Relaxed crystal structures

Sc4Ru3Ga (R-3m), relaxed in r2SCAN:
{"group": "R-3m", "cell": {"a": 4.561, "c": 22.357}, "sites": [["Sc", "6c", 0, 0, 0.1206], ["Sc", "6c", 0, 0, 0.3717], ["Ru", "3a", 0, 0, 0], ["Ru", "6c", 0, 0, 0.2479], ["Ga", "3b", 0, 0, 0.5]]}

Sc3CuGa2 (Cmcm), relaxed in r2SCAN:
{"group": "Cmcm", "cell": {"a": 3.518, "b": 31.07, "c": 4.136}, "sites": [["Sc", "4c", 0, 0.0445, 0.25], ["Sc", "4c", 0, 0.3885, 0.25], ["Sc", "4c", 0, 0.7166, 0.25], ["Cu", "4c", 0, 0.4767, 0.25], ["Ga", "4c", 0, 0.1387, 0.25], ["Ga", "4c", 0, 0.81, 0.25]]}
